Relaxed structures from a DFT study of the fcc Rh(111) / about 10 Å of melt-quenched TiN / fcc Rh(111) junction

They can include metastable forms and reference structures, such as a clean host or a free molecule. Learned potentials proposed many of the starting structures, and made any amorphous part.

The stack (N34Rh120Ti34), relaxed in r2SCAN under constraints:
188
Lattice="9.31 0 0 -4.655 8.0626 0 0 0 44" pbc="T T F"
Rh 3.103 0 6.5
Rh 7.758 0 6.5
Rh 0.776 1.344 6.5
Rh 5.431 1.344 6.5
Rh -1.552 2.688 6.5
Rh 3.103 2.688 6.5
Rh 0.776 4.031 6.5
Rh 5.431 4.031 6.5
Rh -1.552 5.375 6.5
Rh 3.103 5.375 6.5
Rh -3.879 6.719 6.5
Rh 0.776 6.719 6.5
Rh 1.552 0 8.694
Rh 6.207 0 8.694
Rh -0.776 1.344 8.694
Rh 3.879 1.344 8.694
Rh 1.552 2.688 8.694
Rh 6.207 2.688 8.694
Rh -0.776 4.031 8.694
Rh 3.879 4.031 8.694
Rh -3.103 5.375 8.694
Rh 1.552 5.375 8.694
Rh -0.776 6.719 8.694
Rh 3.879 6.719 8.694
Rh 0.006 2.691 10.844
Rh 6.98 4.031 10.85
Rh 4.654 5.379 10.846
Rh -0.001 0.005 10.862
Rh 2.338 1.339 10.868
Rh 6.974 1.339 10.854
Rh 4.649 2.677 10.865
Rh 2.327 4.028 10.861
Rh 0.001 5.389 10.865
Rh -2.322 6.724 10.861
Rh 2.321 6.718 10.857
Rh 0.002 8.061 10.873
Rh -1.535 2.684 12.994
Rh 5.432 4.016 13.029
Rh 0.77 4.057 13.043
Rh 3.099 5.359 13.016
Rh 5.408 6.727 13.044
Rh 3.061 8.048 13.049
Rh 5.423 1.317 13.1
Rh 0.784 1.356 13.06
Rh 3.09 2.677 13.097
Rh -1.57 5.385 13.059
Rh 0.774 6.743 13.122
Rh -1.527 8.052 13.093
Rh 8.545 1.267 15.17
Rh 6.237 2.663 15.2
Rh -0.754 4.099 15.244
Rh 6.176 5.367 15.224
Rh -3.079 8.047 15.218
Rh 1.503 2.749 15.312
Rh 3.897 4.032 15.287
Rh 1.589 5.417 15.33
Rh 3.836 6.702 15.285
Rh 3.893 1.358 15.429
Rh -0.725 6.674 15.525
Rh 6.281 0.11 16.252
Ti -1.25 2.595 17.147
N -3.039 7.769 17.194
Ti 5.215 2.611 17.352
Ti 4.321 7.826 17.404
N 3.612 1.591 17.548
Ti 1.692 1.705 17.509
Ti 0.517 5.142 17.507
Ti 3.476 5.146 17.478
Ti -2.587 5.438 17.522
Ti -1.062 7.681 17.725
N -0.247 1.445 18.425
N 5.147 4.362 18.429
N -1.087 4.214 18.499
N 2.006 4.184 18.461
Ti 6.22 0.156 18.857
N 3.56 6.735 18.945
N 0.444 6.633 18.974
N -2.298 6.704 19.191
Ti 3.518 3.058 19.384
Ti 0.341 3.091 19.53
N 2.026 1.808 19.727
N 5.283 1.872 19.676
Ti 6.755 3.267 19.685
Ti 5.281 5.833 19.906
Ti -0.896 5.615 20.144
Ti 8.67 0.521 20.196
Ti 2.133 5.752 20.429
Ti 2.433 0.003 20.658
N -1.25 2.443 20.794
N 2.197 8.012 20.824
N 6.5 4.691 20.936
N 3.422 4.211 21
N 0.623 4.513 20.953
N -3.947 7.474 21.218
N -0.134 2.06 21.433
Ti 1.946 2.841 21.565
Ti 5.11 1.689 21.753
N -1.073 6.574 21.893
N 3.291 1.257 21.971
N 2.173 5.956 22.547
Ti 2.429 7.79 22.678
Ti 6.446 4.506 22.821
Ti 0.265 5.205 22.828
N 5.168 3.157 22.975
Ti 3.434 4.49 23.074
Ti -3.849 7.417 23.18
Ti -0.877 7.824 23.294
N 5.582 0.625 23.422
N 1.575 3.548 23.448
N 8.648 0.43 23.645
Ti 0.003 2.395 23.6
N -1.244 3.831 23.687
N 5.124 5.662 23.782
N 2.123 0.079 24.353
N -0.043 6.334 24.601
Ti 5.186 2.378 24.851
N 3.493 3.766 25.085
Ti 1.499 4.881 25.425
N 2.709 6.529 25.536
Ti 1.105 7.786 25.517
Ti 2.385 2.029 25.572
N 0.236 2.233 25.57
Ti 8.484 0.467 25.682
N 4.1 1.015 25.724
N 6.84 1.502 25.687
Ti 4.356 5.425 25.657
Ti -1.41 3.395 25.761
Ti -1.588 7.141 25.827
Rh 4.406 2.054 27.618
Rh -0.171 4.81 27.58
Rh 2.175 6.172 27.605
Rh 6.795 0.841 27.717
Rh -0.114 2.108 27.667
Rh -2.554 6.098 27.713
Rh 2.152 0.732 27.833
Rh 2.142 3.466 27.776
Rh 6.687 3.481 27.803
Rh 4.519 7.439 27.805
Rh 4.491 4.757 27.937
Rh -0.194 7.46 27.858
Rh -0.966 3.428 29.936
Rh 3.693 0.735 30.012
Rh 8.355 0.752 29.963
Rh 1.35 2.108 30.001
Rh 6.008 2.085 29.994
Rh 3.675 3.39 29.999
Rh 1.356 4.798 29.951
Rh -0.955 6.101 29.987
Rh 3.683 6.116 30.013
Rh -3.286 7.453 30.018
Rh 1.401 7.467 29.977
Rh 6.034 4.776 30.073
Rh 0.59 0.75 32.185
Rh 5.242 0.741 32.187
Rh 2.91 2.087 32.2
Rh 7.573 2.091 32.173
Rh 0.586 3.438 32.179
Rh 5.239 3.423 32.208
Rh -1.73 4.772 32.193
Rh 2.91 4.774 32.187
Rh 0.59 6.119 32.18
Rh 5.242 6.12 32.211
Rh -1.738 7.461 32.199
Rh 2.919 7.466 32.184
Rh 2.138 0.744 34.357
Rh 6.793 0.744 34.357
Rh -0.189 2.088 34.357
Rh 4.466 2.088 34.357
Rh 2.138 3.432 34.357
Rh 6.793 3.432 34.357
Rh -0.189 4.776 34.357
Rh 4.466 4.776 34.357
Rh -2.517 6.12 34.357
Rh 2.138 6.12 34.357
Rh -0.189 7.463 34.357
Rh 4.466 7.463 34.357
Rh 3.69 0.744 36.552
Rh 8.345 0.744 36.552
Rh 1.363 2.088 36.552
Rh 6.018 2.088 36.552
Rh -0.965 3.432 36.552
Rh 3.69 3.432 36.552
Rh 1.363 4.776 36.552
Rh 6.018 4.776 36.552
Rh -0.965 6.12 36.552
Rh 3.69 6.12 36.552
Rh -3.292 7.463 36.552
Rh 1.363 7.463 36.552

The stack (N34Rh120Ti34), relaxed in r2SCAN under constraints:
188
Lattice="9.31 0 0 -4.655 8.0626 0 0 0 44" pbc="T T F"
Rh 3.103 0 6.5
Rh 7.758 0 6.5
Rh 0.776 1.344 6.5
Rh 5.431 1.344 6.5
Rh -1.552 2.688 6.5
Rh 3.103 2.688 6.5
Rh 0.776 4.031 6.5
Rh 5.431 4.031 6.5
Rh -1.552 5.375 6.5
Rh 3.103 5.375 6.5
Rh -3.879 6.719 6.5
Rh 0.776 6.719 6.5
Rh 1.552 0 8.694
Rh 6.207 0 8.694
Rh -0.776 1.344 8.694
Rh 3.879 1.344 8.694
Rh 1.552 2.688 8.694
Rh 6.207 2.688 8.694
Rh -0.776 4.031 8.694
Rh 3.879 4.031 8.694
Rh -3.103 5.375 8.694
Rh 1.552 5.375 8.694
Rh -0.776 6.719 8.694
Rh 3.879 6.719 8.694
Rh 0.004 0.006 10.836
Rh 4.642 5.364 10.836
Rh -2.302 6.723 10.84
Rh 2.336 1.35 10.863
Rh 6.978 1.342 10.855
Rh 0.009 2.696 10.865
Rh 4.642 2.673 10.875
Rh -2.318 4.027 10.851
Rh 2.32 4.028 10.891
Rh 0.022 5.379 10.884
Rh 2.319 6.714 10.86
Rh 0.004 8.061 10.883
Rh -3.873 6.715 12.943
Rh 7.761 0.015 13.009
Rh 0.789 1.36 13.021
Rh -1.543 2.692 13.037
Rh 5.417 4.003 13.002
Rh -1.518 5.371 13.024
Rh 3.11 0.018 13.086
Rh 5.419 1.345 13.091
Rh 3.088 5.375 13.063
Rh 0.765 6.717 13.144
Rh 3.099 2.711 13.158
Rh 0.783 4.045 13.167
Rh 6.195 5.348 15.034
Rh 3.896 6.761 15.149
Rh 1.497 0.004 15.19
Rh 6.198 0.003 15.238
Rh -0.763 1.338 15.301
Rh 6.222 2.669 15.286
Rh -0.789 4.009 15.349
Rh 1.532 2.678 15.379
Rh 3.849 4.099 15.406
Rh -0.827 6.746 15.42
Rh 3.864 1.413 15.461
Rh 1.484 5.386 15.604
Ti -3.297 5.838 17.255
Ti 7.782 2.113 17.411
N 4.14 4.785 17.44
Ti 3.255 6.844 17.377
Ti 1.959 0.589 17.463
N -1.417 6.906 17.534
Ti 0.275 8.058 17.464
N 3.75 1.634 17.601
Ti 5.142 3.136 17.596
Ti 2.338 3.778 17.679
Ti -0.491 5.214 17.673
N -2.315 4.179 17.843
N 1.526 5.702 17.764
N 6.844 0.417 18.09
N -4.249 7.398 18.219
N 1.338 2.124 18.748
N -1.188 2.26 19.5
N 5.237 2.734 19.519
Ti 0.119 0.787 19.7
Ti 3.19 1.892 19.699
Ti -2.094 3.921 19.743
Ti 1.712 5.737 19.746
N -0.268 5.079 19.835
Ti 6.281 1.069 19.87
N 2.508 4 19.856
Ti -3.632 6.495 19.969
N -2.42 8.011 20.184
Ti 0.631 3.296 20.417
Ti -0.639 7.008 20.393
N 4.14 7.08 20.878
N 1.274 7.36 21.121
N 6.107 4.966 21.168
Ti 4.973 3.207 21.374
N 0.256 1.529 21.57
N 3.469 1.93 21.776
N 6.355 1.87 21.821
Ti 7.674 0.243 22.068
Ti 2.055 0.425 22.23
Ti 4.48 5.802 22.402
N -0.916 7.048 22.433
N 1.092 4.088 22.497
Ti 4.851 0.663 22.566
Ti -2.173 5.643 22.787
Ti 1.049 5.994 22.934
Ti 0.136 2.397 23.25
Ti 2.774 3.242 23.223
N 4.669 3.932 23.32
N 2.879 6.519 23.376
N -3.534 6.867 23.482
Ti 6.445 2.724 23.587
N 1.746 1.621 23.802
N 8.005 1.241 23.891
N -2.066 4.496 24.368
N 5.34 1.358 24.504
Ti 4.083 7.495 24.551
N 0.513 5.985 24.823
N 2.729 3.653 25.179
Ti 4.571 3.881 25.46
Ti -2.824 6.329 25.483
Ti 0.11 7.853 25.632
N -0.007 2.673 25.739
Ti -0.565 4.503 25.661
N 4.526 5.811 25.7
N -1.863 7.986 25.71
Ti 7.186 1.465 25.791
Ti 1.829 1.915 25.765
Ti 2.324 5.689 25.77
N 2.526 7.643 25.899
Rh 5.122 6.027 27.702
Rh -1.814 7.432 27.739
Rh 0.482 3.318 27.765
Rh 5.18 3.308 27.826
Rh -1.834 4.751 27.775
Rh 0.517 6.02 27.834
Rh 0.489 0.657 27.911
Rh 5.159 0.697 27.898
Rh 2.815 7.416 27.9
Rh 2.88 2.034 28.004
Rh 2.828 4.68 27.99
Rh 7.483 2.074 28.068
Rh -1.071 6.053 30.041
Rh -3.385 7.373 30.027
Rh 3.601 0.649 30.13
Rh 8.26 0.669 30.135
Rh 1.275 1.995 30.102
Rh -1.043 3.399 30.148
Rh 1.263 4.676 30.073
Rh 5.91 4.705 30.051
Rh 3.593 6.049 30.101
Rh 1.268 7.386 30.096
Rh 5.93 2.016 30.172
Rh 3.631 3.356 30.166
Rh 2.051 0.662 32.306
Rh 6.706 0.662 32.312
Rh -0.273 2.016 32.311
Rh 4.381 2.008 32.325
Rh 2.041 3.355 32.295
Rh 6.711 3.372 32.315
Rh -0.273 4.709 32.3
Rh 4.378 4.702 32.31
Rh -2.608 6.05 32.263
Rh 2.045 6.042 32.302
Rh -0.281 7.379 32.289
Rh 4.378 7.378 32.291
Rh 0.499 0.67 34.469
Rh 5.154 0.67 34.469
Rh 2.826 2.014 34.469
Rh 7.481 2.014 34.469
Rh 0.499 3.358 34.469
Rh 5.154 3.358 34.469
Rh -1.829 4.701 34.469
Rh 2.826 4.701 34.469
Rh 0.499 6.045 34.469
Rh 5.154 6.045 34.469
Rh -1.829 7.389 34.469
Rh 2.826 7.389 34.469
Rh 3.602 0.67 36.664
Rh 8.257 0.67 36.664
Rh 1.275 2.014 36.664
Rh 5.93 2.014 36.664
Rh -1.053 3.358 36.664
Rh 3.602 3.358 36.664
Rh 1.275 4.701 36.664
Rh 5.93 4.701 36.664
Rh -1.053 6.045 36.664
Rh 3.602 6.045 36.664
Rh -3.38 7.389 36.664
Rh 1.275 7.389 36.664

The stack (N34Rh120Ti34), relaxed in r2SCAN under constraints:
188
Lattice="9.31 0 0 -4.655 8.0626 0 0 0 44" pbc="T T F"
Rh 3.103 0 6.5
Rh 7.758 0 6.5
Rh 0.776 1.344 6.5
Rh 5.431 1.344 6.5
Rh -1.552 2.688 6.5
Rh 3.103 2.688 6.5
Rh 0.776 4.031 6.5
Rh 5.431 4.031 6.5
Rh -1.552 5.375 6.5
Rh 3.103 5.375 6.5
Rh -3.879 6.719 6.5
Rh 0.776 6.719 6.5
Rh 1.552 0 8.694
Rh 6.207 0 8.694
Rh -0.776 1.344 8.694
Rh 3.879 1.344 8.694
Rh 1.552 2.688 8.694
Rh 6.207 2.688 8.694
Rh -0.776 4.031 8.694
Rh 3.879 4.031 8.694
Rh -3.103 5.375 8.694
Rh 1.552 5.375 8.694
Rh -0.776 6.719 8.694
Rh 3.879 6.719 8.694
Rh 2.331 1.338 10.839
Rh 0 2.679 10.843
Rh 2.33 4.032 10.848
Rh 6.976 1.336 10.864
Rh 4.663 2.692 10.854
Rh -2.327 4.035 10.879
Rh -0.008 5.38 10.854
Rh 4.66 5.385 10.875
Rh -2.329 6.718 10.9
Rh 2.322 6.723 10.853
Rh -0.005 8.062 10.885
Rh 4.654 8.051 10.86
Rh 0.805 1.328 12.995
Rh 3.115 2.676 13.012
Rh 7.734 2.68 13.036
Rh 0.759 4.025 13.003
Rh 3.105 5.402 13.02
Rh 5.419 1.341 13.075
Rh 5.443 4.037 13.075
Rh -1.557 5.38 13.131
Rh 0.768 6.705 13.057
Rh -1.547 8.041 13.108
Rh 3.107 8.048 13.058
Rh 5.437 6.694 13.162
Rh -0.74 1.347 15.142
Rh 1.561 2.699 15.214
Rh 3.842 4.053 15.167
Rh 1.566 5.375 15.191
Rh 1.539 0.015 15.3
Rh 6.242 0.015 15.321
Rh 3.852 1.36 15.277
Rh 6.204 2.664 15.3
Rh -0.746 3.988 15.261
Rh -0.734 6.809 15.402
Rh 3.84 6.756 15.41
Rh -3.116 5.413 15.544
N 5.904 2.281 17.288
Ti 4.704 3.773 17.338
Ti -0.944 5.138 17.319
Ti 7.58 1.264 17.352
Ti 1.427 2.432 17.464
Ti 1.756 6.475 17.458
N -0.319 6.961 17.469
N 6.309 5.111 17.704
Ti 5.147 6.805 17.728
Ti 4.766 0.753 17.968
N 0.21 0.885 18.086
N 0.898 4.414 18.138
N 3.569 5.729 18.246
N 3.254 2.613 18.271
N 6.578 0.089 18.539
Ti 2.635 4.424 19.201
Ti 6.307 4.859 19.682
N -3.359 6.909 19.716
N 7.515 2.991 19.8
Ti -0.057 3.912 19.812
Ti 0.543 0.669 19.924
N 4.578 0.612 20.243
Ti 6.659 1.323 20.242
Ti 3.407 2.165 20.302
N 1.362 2.457 20.255
N 4.555 3.915 20.259
Ti -1.598 7.286 20.52
N -1.157 5.377 20.58
N 1.666 5.067 20.831
N 8.197 0.271 20.921
Ti 3.001 6.488 21.365
Ti -1.736 3.673 21.948
Ti 0.284 5.817 21.974
Ti 1.261 3.025 22.12
N 6.356 2.083 22.235
Ti 4.782 3.874 22.158
N 3.303 2.426 22.334
Ti 4.984 0.582 22.385
N -1.518 7.375 22.432
N 4.25 5.733 22.592
N 1.705 7.183 22.583
Ti 8.133 1.032 22.807
N -0.002 4.336 23.101
N 0.714 1.392 23.15
Ti 2.665 0.912 23.567
N 6.462 4.379 23.598
Ti -3.269 6.294 23.604
Ti 6.084 2.376 24.328
Ti 3.099 5.871 24.266
N 4.62 1.045 24.465
Ti -1.118 4.82 24.599
N 7.673 1.478 24.824
Ti 0.392 1.988 25.145
N -1.732 6.632 25.074
N 4.677 6.615 25.201
N 3.132 4.226 25.278
N 2.184 1.294 25.441
N 1.649 6.552 25.387
Ti -0.003 7.502 25.763
N -0.088 3.737 25.857
Ti 3.696 2.34 26.106
N 5.668 3.179 26.158
Ti -3.067 7.626 26.247
Ti 3.127 7.827 26.327
Ti 1.509 4.829 26.439
Ti 4.752 4.9 26.388
N -0.053 0.978 26.725
Ti 7.59 2.735 26.686
Rh 5.161 0.296 27.938
Rh 5.238 2.954 28.278
Rh 2.93 4.313 28.422
Rh -1.758 7.021 28.432
Rh 0.545 0.35 28.529
Rh 2.904 1.627 28.453
Rh 0.581 3.01 28.523
Rh 0.492 5.743 28.488
Rh 5.224 5.733 28.504
Rh 2.824 6.955 28.467
Rh 7.456 1.514 28.636
Rh -1.793 4.402 28.555
Rh 3.689 0.304 30.649
Rh 3.679 2.97 30.644
Rh 5.976 1.646 30.71
Rh 1.347 1.664 30.701
Rh -0.992 3 30.717
Rh 1.339 4.341 30.684
Rh 5.989 4.336 30.698
Rh 3.674 5.659 30.706
Rh 1.332 7.04 30.697
Rh -3.297 7.053 30.718
Rh 8.331 0.271 30.771
Rh -0.987 5.687 30.756
Rh 2.118 0.31 32.896
Rh 6.76 0.294 32.906
Rh -0.218 1.644 32.909
Rh 4.442 1.639 32.887
Rh 2.122 2.988 32.895
Rh 6.769 2.986 32.904
Rh -0.207 4.332 32.911
Rh 4.446 4.314 32.884
Rh -2.54 5.67 32.917
Rh 2.111 5.667 32.89
Rh -0.215 7.026 32.901
Rh 4.449 7.003 32.91
Rh 0.564 0.296 35.067
Rh 5.219 0.296 35.067
Rh 2.891 1.64 35.067
Rh 7.546 1.64 35.067
Rh 0.564 2.984 35.067
Rh 5.219 2.984 35.067
Rh -1.764 4.328 35.067
Rh 2.891 4.328 35.067
Rh 0.564 5.672 35.067
Rh 5.219 5.672 35.067
Rh -1.764 7.015 35.067
Rh 2.891 7.015 35.067
Rh 3.667 0.296 37.261
Rh 8.322 0.296 37.261
Rh 1.34 1.64 37.261
Rh 5.995 1.64 37.261
Rh -0.988 2.984 37.261
Rh 3.667 2.984 37.261
Rh 1.34 4.328 37.261
Rh 5.995 4.328 37.261
Rh -0.988 5.672 37.261
Rh 3.667 5.672 37.261
Rh -3.315 7.015 37.261
Rh 1.34 7.015 37.261

One of the parted halves (Rh48), relaxed in r2SCAN with the first 24 atoms held:
48
Lattice="9.31 0 0 -4.655 8.0626 0 0 0 44" pbc="T T F"
Rh 3.103 0 6.5
Rh 7.758 0 6.5
Rh 0.776 1.344 6.5
Rh 5.431 1.344 6.5
Rh -1.552 2.688 6.5
Rh 3.103 2.688 6.5
Rh 0.776 4.031 6.5
Rh 5.431 4.031 6.5
Rh -1.552 5.375 6.5
Rh 3.103 5.375 6.5
Rh -3.879 6.719 6.5
Rh 0.776 6.719 6.5
Rh 1.552 0 8.694
Rh 6.207 0 8.694
Rh -0.776 1.344 8.694
Rh 3.879 1.344 8.694
Rh 1.552 2.688 8.694
Rh 6.207 2.688 8.694
Rh -0.776 4.031 8.694
Rh 3.879 4.031 8.694
Rh -3.103 5.375 8.694
Rh 1.552 5.375 8.694
Rh -0.776 6.719 8.694
Rh 3.879 6.719 8.694
Rh 0 0 10.843
Rh 4.655 0 10.844
Rh 2.328 1.344 10.843
Rh 6.983 1.344 10.844
Rh 0 2.688 10.844
Rh 4.655 2.688 10.844
Rh -2.327 4.031 10.844
Rh 2.328 4.031 10.844
Rh 0 5.375 10.844
Rh 4.655 5.375 10.844
Rh -2.327 6.719 10.843
Rh 2.328 6.719 10.844
Rh 3.102 0 13.006
Rh 7.757 0 13.006
Rh 0.774 1.344 13.006
Rh 5.429 1.344 13.006
Rh 3.102 2.688 13.006
Rh 7.757 2.688 13.006
Rh 0.775 4.031 13.006
Rh 5.43 4.031 13.006
Rh -1.553 5.375 13.006
Rh 3.102 5.375 13.006
Rh 0.775 6.719 13.006
Rh 5.43 6.719 13.006

One of the parted halves (Rh48, net moment 0.6 μB), relaxed in r2SCAN with the first 24 atoms held:
48
Lattice="9.31 0 0 -4.655 8.0626 0 0 0 44" pbc="T T F"
Rh 3.103 0 6.5
Rh 7.758 0 6.5
Rh 0.776 1.344 6.5
Rh 5.431 1.344 6.5
Rh -1.552 2.688 6.5
Rh 3.103 2.688 6.5
Rh 0.776 4.031 6.5
Rh 5.431 4.031 6.5
Rh -1.552 5.375 6.5
Rh 3.103 5.375 6.5
Rh -3.879 6.719 6.5
Rh 0.776 6.719 6.5
Rh 1.552 0 8.694
Rh 6.207 0 8.694
Rh -0.776 1.344 8.694
Rh 3.879 1.344 8.694
Rh 1.552 2.688 8.694
Rh 6.207 2.688 8.694
Rh -0.776 4.031 8.694
Rh 3.879 4.031 8.694
Rh -3.103 5.375 8.694
Rh 1.552 5.375 8.694
Rh -0.776 6.719 8.694
Rh 3.879 6.719 8.694
Rh 0 0.001 10.857
Rh 4.654 0 10.857
Rh 2.326 1.343 10.857
Rh 6.982 1.344 10.857
Rh -0.001 2.687 10.857
Rh 4.654 2.688 10.857
Rh -2.328 4.031 10.857
Rh 2.327 4.031 10.857
Rh -0.001 5.375 10.857
Rh 4.655 5.375 10.857
Rh -2.328 6.719 10.857
Rh 2.327 6.719 10.857
Rh 3.104 -0.001 13.022
Rh 7.759 0 13.022
Rh 0.776 1.343 13.021
Rh 5.431 1.344 13.022
Rh -1.552 2.688 13.021
Rh 3.104 2.688 13.022
Rh 0.777 4.031 13.022
Rh 5.431 4.032 13.022
Rh -1.552 5.375 13.021
Rh 3.104 5.376 13.022
Rh -3.878 6.72 13.021
Rh 0.776 6.719 13.022

One of the parted halves (N34Rh72Ti34), relaxed in r2SCAN with the first 24 atoms held:
140
Lattice="9.31 0 0 -4.655 8.0626 0 0 0 44" pbc="T T F"
Rh 2.138 0.744 34.357
Rh 6.793 0.744 34.357
Rh -0.189 2.088 34.357
Rh 4.466 2.088 34.357
Rh 2.138 3.432 34.357
Rh 6.793 3.432 34.357
Rh -0.189 4.776 34.357
Rh 4.466 4.776 34.357
Rh -2.517 6.12 34.357
Rh 2.138 6.12 34.357
Rh -0.189 7.463 34.357
Rh 4.466 7.463 34.357
Rh 3.69 0.744 36.552
Rh 8.345 0.744 36.552
Rh 1.363 2.088 36.552
Rh 6.018 2.088 36.552
Rh -0.965 3.432 36.552
Rh 3.69 3.432 36.552
Rh 1.363 4.776 36.552
Rh 6.018 4.776 36.552
Rh -0.965 6.12 36.552
Rh 3.69 6.12 36.552
Rh -3.292 7.463 36.552
Rh 1.363 7.463 36.552
Rh 8.812 0.566 15.129
Rh 6.557 1.961 15.07
Rh -2.783 7.361 15.068
Rh 4.167 0.597 15.229
Rh 4.118 3.292 15.281
Rh -0.518 3.378 15.283
Rh 6.403 4.67 15.27
Rh 4.079 5.987 15.291
Rh 1.772 1.992 15.449
Rh 1.846 4.699 15.359
Rh -0.475 5.976 15.434
Rh 1.82 7.472 15.872
Ti 5.389 1.838 17.01
N -2.599 7.379 16.962
Ti -0.908 1.761 17.095
Ti 4.815 7.154 17.248
Ti 0.871 4.341 17.357
Ti -2.206 4.443 17.4
Ti 3.915 4.386 17.402
Ti -0.729 6.914 17.539
Ti 2.276 1.174 17.606
N 4.309 0.652 18.262
N 0.21 0.731 18.362
N 5.492 3.487 18.421
N 2.406 3.648 18.438
N -0.779 3.43 18.47
N 4.096 5.989 18.742
N 0.803 5.94 18.774
N -2.031 5.959 18.913
Ti 1.284 7.921 19.17
Ti 4.108 2.321 19.516
Ti 0.631 2.414 19.535
N 2.388 1.363 19.706
Ti 7.063 2.55 19.766
Ti 2.299 5.172 19.813
Ti 5.71 5.205 19.77
Ti -0.637 4.998 20.007
Ti 4.227 7.838 20.058
N 5.619 1.343 20.431
Ti -1.897 7.524 20.52
N 2.533 7.053 20.701
N -0.905 1.712 20.794
N 0.927 3.979 20.88
N 6.814 4.059 20.968
N -3.616 6.828 20.998
N 3.739 3.44 21.249
N 0.249 1.365 21.361
Ti 2.196 2.302 21.595
N -0.768 6.087 21.706
N 3.268 0.7 22.045
Ti 4.965 1.644 22.172
Ti 0.431 4.743 22.609
Ti 2.457 7.275 22.653
Ti 6.597 4.294 22.854
Ti -3.821 7.243 22.967
Ti 3.63 4.161 23.234
N 2.113 5.489 23.216
Ti -0.781 7.297 23.182
N 5.635 0.161 23.298
N 1.831 2.747 23.46
N 5.421 2.975 23.496
N 8.612 0.162 23.611
Ti 0.063 2.05 23.583
N -1.005 3.655 23.602
N 5.039 5.518 23.577
N -2.494 7.559 24.216
N -0.072 6.243 24.822
N 3.416 3.962 25.202
Ti 1.602 5.183 25.345
N 0.255 2.066 25.536
Ti 2.335 2.257 25.501
Ti 5.159 2.726 25.478
Ti 1.021 7.971 25.455
N 4.003 1.143 25.627
Ti 4.466 5.676 25.622
N 2.693 6.713 25.644
Ti 8.392 0.432 25.667
N 6.835 1.591 25.682
Ti -1.207 3.432 25.723
Ti -1.575 7.155 25.826
Rh -0.177 4.8 27.628
Rh 2.16 6.202 27.638
Rh 6.785 0.847 27.725
Rh -0.107 2.078 27.656
Rh -2.568 6.102 27.698
Rh 2.167 0.723 27.831
Rh 4.383 2.051 27.783
Rh 2.135 3.483 27.755
Rh 6.74 3.493 27.773
Rh 4.502 4.727 27.822
Rh 4.526 7.439 27.802
Rh -0.177 7.476 27.902
Rh -0.953 3.424 29.947
Rh 8.354 0.753 29.972
Rh 1.353 2.111 29.998
Rh 6.01 2.095 29.997
Rh 3.672 3.405 29.994
Rh 1.359 4.804 29.959
Rh 6.022 4.773 30.038
Rh -0.958 6.092 29.997
Rh 3.689 6.106 29.992
Rh -3.286 7.454 30.007
Rh 1.407 7.473 29.995
Rh 3.681 0.721 30.052
Rh 0.588 0.748 32.182
Rh 5.242 0.745 32.195
Rh 2.909 2.087 32.203
Rh 7.574 2.094 32.169
Rh 0.588 3.434 32.182
Rh 5.236 3.427 32.203
Rh -1.736 4.77 32.185
Rh 2.912 4.775 32.178
Rh 0.59 6.12 32.189
Rh 5.246 6.119 32.198
Rh -1.744 7.454 32.207
Rh 2.919 7.465 32.183

One of the parted halves (N8Rh60Ti8), relaxed in r2SCAN with the first 24 atoms held:
76
Lattice="9.31 0 0 -4.655 8.0626 0 0 0 44" pbc="T T F"
Rh 3.103 0 6.5
Rh 7.758 0 6.5
Rh 0.776 1.344 6.5
Rh 5.431 1.344 6.5
Rh -1.552 2.688 6.5
Rh 3.103 2.688 6.5
Rh 0.776 4.031 6.5
Rh 5.431 4.031 6.5
Rh -1.552 5.375 6.5
Rh 3.103 5.375 6.5
Rh -3.879 6.719 6.5
Rh 0.776 6.719 6.5
Rh 1.552 0 8.694
Rh 6.207 0 8.694
Rh -0.776 1.344 8.694
Rh 3.879 1.344 8.694
Rh 1.552 2.688 8.694
Rh 6.207 2.688 8.694
Rh -0.776 4.031 8.694
Rh 3.879 4.031 8.694
Rh -3.103 5.375 8.694
Rh 1.552 5.375 8.694
Rh -0.776 6.719 8.694
Rh 3.879 6.719 8.694
Rh 2.334 1.34 10.841
Rh -0.004 2.68 10.848
Rh 2.328 4.033 10.839
Rh 4.649 0.003 10.884
Rh 6.977 1.345 10.864
Rh 4.668 2.689 10.861
Rh 6.983 4.028 10.893
Rh -0.005 5.379 10.855
Rh 4.662 5.377 10.873
Rh -2.324 6.713 10.888
Rh 2.322 6.725 10.858
Rh 4.654 8.054 10.855
Rh 0.797 1.33 12.991
Rh 3.117 2.691 12.998
Rh 0.754 4.032 13.004
Rh 3.11 5.395 13.02
Rh 5.423 1.349 13.084
Rh 7.737 2.68 13.08
Rh 5.444 4.04 13.108
Rh -1.558 5.369 13.128
Rh 0.769 6.71 13.058
Rh 5.429 6.706 13.115
Rh -1.548 8.04 13.098
Rh 3.114 8.06 13.053
Rh 1.54 0.023 15.243
Rh -0.747 1.344 15.173
Rh 1.558 2.7 15.174
Rh 3.84 4.033 15.203
Rh 1.571 5.354 15.178
Rh 6.206 0.016 15.288
Rh 3.841 1.356 15.288
Rh -0.739 3.987 15.336
Rh 6.214 2.66 15.392
Rh -3.106 5.405 15.437
Rh 3.819 6.733 15.437
Rh -0.754 6.753 15.377
Ti 1.257 2.326 17.448
Ti 4.757 3.883 17.425
Ti -1.124 5.047 17.446
N -0.394 6.782 17.427
Ti 4.735 0.715 17.511
Ti 7.512 1.141 17.453
N 6.004 2.399 17.473
Ti 1.616 6.239 17.487
N 6.167 5.379 17.559
Ti 4.819 6.824 17.585
N 0.152 0.797 17.917
N 3.141 2.617 18.332
N 0.83 4.292 18.312
N 1.764 7.955 18.293
N 3.494 5.462 18.392
Ti 2.486 4.124 19.163
